Relaxed surfaces of Li3W2O7 (Cmc21)

Miller indices refer to the conventional cell with roughly a = 18.6 Å, b = 5.2 Å, c = 5.3 Å. A slab's termination, or an adsorbate's site, needn't be the most stable one. Unless it was free, the lattice is the bulk crystal's, which may come from another functional.

A (100) slab (12 Li, 28 O and 8 W atoms, net moment 0.4 μB), relaxed in r2SCAN+rVV10 with the first 20 atoms held:
48
Lattice="5.128 0 0 0 5.326 0 0 0 30.9146" pbc="T T F"
O 4.822 1.629 12.384
O 0.306 4.292 12.384
W 1.263 2.659 12.893
W 3.865 5.322 12.893
O 2.261 1.051 13.257
O 2.867 3.714 13.257
O 4.435 0.213 14.607
Li 3.934 2.357 14.618
O 0.693 2.876 14.607
Li 1.194 5.02 14.618
O 1.871 0.213 16.308
Li 1.37 2.357 16.297
O 3.257 2.876 16.308
Li 3.758 5.02 16.297
O 4.825 1.051 17.657
O 0.303 3.714 17.657
W 3.827 2.659 18.022
W 1.301 5.322 18.022
O 2.258 1.629 18.531
O 2.87 4.292 18.531
O 4.424 0.273 7.408
O 0.704 2.936 7.408
Li 4.039 2.279 7.538
Li 1.089 4.942 7.538
O 2.227 0.999 8.715
O 2.901 3.662 8.715
W 1.262 2.609 9.09
W 3.866 5.272 9.09
O 4.807 1.638 9.605
O 0.321 4.301 9.605
Li 1.29 0.054 11.005
O 1.849 2.533 10.992
Li 3.838 2.717 11.005
O 3.279 5.196 10.992
Li 3.854 0.054 19.909
O 4.413 2.533 19.923
Li 1.274 2.717 19.909
O 0.715 5.196 19.923
O 2.243 1.638 21.31
O 2.885 4.301 21.31
W 3.826 2.609 21.825
W 1.302 5.272 21.825
O 4.791 0.999 22.2
O 0.337 3.662 22.2
Li 1.475 2.279 23.377
Li 3.652 4.942 23.377
O 1.86 0.273 23.507
O 3.268 2.936 23.507
